Relaxed point defects in BaGa2B2O7 (Cmcm)

Each is one defect in a periodic cell, named by the atoms that it adds and removes. Nearby atoms may have rearranged, and its site needn't be the most stable one. Unless it was free, the lattice is the bulk crystal's, which may come from another functional.

O in place of one Ba atom (B16Ba7Ga16O57, charge +1, atomic moments summing to 0.9 μB), relaxed in r2SCAN:
96
Lattice="0 8.7292 -5.8105 0 8.7292 5.8105 11.7077 0 0" pbc="T T T"
Ga 2.362 8.053 -4.432
Ga 9.349 8.056 -4.44
O 4.212 8.282 -4.296
O 7.5 8.283 -4.302
B 4.537 9.616 -4.317
B 7.177 9.618 -4.308
O 5.857 10.089 -4.314
O 3.521 10.502 -4.341
O 8.193 10.505 -4.309
O 0.006 9.485 -3.31
O 1.222 8.726 -2.902
O 10.493 8.734 -2.911
O 0.004 2.899 -1.627
O 4.2 9.168 -1.556
O 7.518 9.166 -1.563
O 9.367 2.545 -1.518
O 2.35 2.557 -1.491
B 1.292 3.409 -1.487
B 10.42 3.402 -1.493
O 1.565 4.753 -1.452
Ga 3.41 5.062 -1.472
O 3.523 6.918 -1.502
O 8.193 6.913 -1.494
O 5.859 7.378 -1.517
B 4.524 7.83 -1.525
B 7.195 7.828 -1.523
O 2.319 11.336 -1.493
O 9.388 11.348 -1.498
Ba 5.865 11.407 -1.479
O 1.559 13.547 -1.472
O 10.157 13.558 -1.458
Ga 3.409 13.801 -1.508
Ga 8.307 13.807 -1.485
Ba 5.859 2.647 -1.445
O 10.143 4.744 -1.439
Ga 8.298 5.056 -1.449
Ga 2.386 9.541 -1.379
Ga 9.331 9.551 -1.39
B 1.276 12.213 -1.437
B 10.434 12.222 -1.435
O -0.001 11.702 -1.253
Ba 11.698 6.845 -1.215
O 4.267 4.335 -0.011
O 7.433 4.324 -0.001
O 1.541 8.717 -0.015
O 10.174 8.731 -0.024
O 4.286 13.132 -0.032
O 7.426 13.129 -0.018
O 3.523 10.556 1.344
Ga 3.35 3.612 1.436
Ga 8.357 3.616 1.445
Ba 5.856 6.048 1.411
O 2.327 6.19 1.415
O 9.388 6.19 1.378
Ga 2.47 8.022 1.431
Ga 9.245 8.022 1.417
O 4.313 8.336 1.393
O 7.402 8.335 1.384
B 4.559 9.681 1.384
B 7.157 9.68 1.387
O 5.858 10.212 1.395
O 8.193 10.557 1.357
Ga 3.422 12.404 1.42
Ga 8.294 12.403 1.433
O 1.579 12.725 1.444
Ba 5.863 14.808 1.442
O 1.546 3.958 1.473
O 10.163 3.96 1.492
B 1.304 5.281 1.471
B 10.408 5.282 1.465
O 0.003 5.832 1.487
Ba 11.705 10.491 1.474
O 10.136 12.727 1.452
B 1.303 14.059 1.506
B 10.415 14.061 1.506
O 0.005 14.575 1.52
O 2.318 14.962 1.565
O 9.4 14.965 1.563
O 10.131 8.745 2.847
O 4.289 4.341 2.864
O 7.43 4.363 2.876
O 1.59 8.767 2.855
O 4.299 13.085 2.887
O 7.417 13.088 2.897
O 3.522 6.92 4.291
O 8.185 6.926 4.321
Ba 0.012 7.031 4.251
O 5.853 7.274 4.332
B 4.552 7.801 4.322
B 7.152 7.805 4.329
O 7.41 9.146 4.339
Ga 2.449 9.463 4.327
Ga 9.262 9.451 4.303
O 4.298 9.143 4.352
O 1.556 8.648 5.707
O 10.153 8.644 5.693
